Relaxed structures: HgPo

Films of HgPo with (10-10) faces were cut to different thicknesses. Each has the bulk's composition, and bare surfaces. The in-plane lattice was held at the bulk's, and all atoms relaxed.

The (10-10) surface of HgPo (P3121), 5.3 Å film, relaxed in PBEsol:
8
Lattice="4.6117 0 0 0 10.3878 0 0 0 16.9939" pbc="T T F"
Po 4.579 4.863 5.91
Hg 2.203 6.046 7.111
Hg 3.609 10.345 7.518
Po 0.658 2.499 7.875
Po 2.964 7.889 9.119
Hg 1.304 0.043 9.476
Hg 4.509 4.342 9.882
Po 2.273 5.524 11.083

The (10-10) surface of HgPo (P3121), 5.3 Å film, relaxed in r2SCAN:
8
Lattice="4.7705 0 0 0 10.5875 0 0 0 16.9939" pbc="T T F"
Po 0.001 4.943 5.876
Hg 2.297 6.141 7.051
Hg 3.754 10.424 7.473
Po 0.608 2.626 7.86
Po 2.993 7.961 9.133
Hg 1.368 0.164 9.52
Hg 4.682 4.446 9.942
Po 2.386 5.644 11.118

The (10-10) surface of HgPo (P3121), 9.3 Å film, relaxed in PBEsol:
14
Lattice="4.6117 0 0 0 10.3878 0 0 0 20.9877" pbc="T T F"
Po 4.288 5.187 6.398
Hg 3.769 0.146 7.505
Hg 1.762 6.569 7.635
Po 1.378 1.798 8.239
Hg 3.769 3.861 8.946
Po 3.547 8.211 9.119
Hg 1.937 0 10.494
Po 1.584 5.194 10.494
Po 3.547 2.177 11.868
Hg 3.769 6.527 12.042
Po 1.378 8.59 12.749
Hg 1.762 3.819 13.353
Hg 3.769 10.242 13.483
Po 4.288 5.201 14.589

The (10-10) surface of HgPo (P3121), 13.3 Å film, relaxed in PBEsol:
20
Lattice="4.6117 0 0 0 10.3878 0 0 0 24.9816" pbc="T T F"
Po 4.128 5.004 5.974
Hg 1.725 6.46 6.828
Hg 4.054 0.132 7.654
Po 1.408 1.999 8.485
Po 2.953 8.188 8.722
Hg 4.04 4.116 8.78
Po 2.138 5.394 10.494
Hg 1.591 10.246 10.458
Po 3.623 1.636 12.101
Hg 3.836 7.001 12.14
Hg 1.53 3.387 12.842
Po 1.317 8.752 12.88
Hg 3.897 0.142 14.524
Po 4.444 4.994 14.488
Hg 1.735 6.272 16.202
Po 0.647 2.199 16.259
Po 3.714 8.388 16.496
Hg 1.748 10.255 17.328
Hg 4.031 3.928 18.153
Po 1.822 5.384 19.008
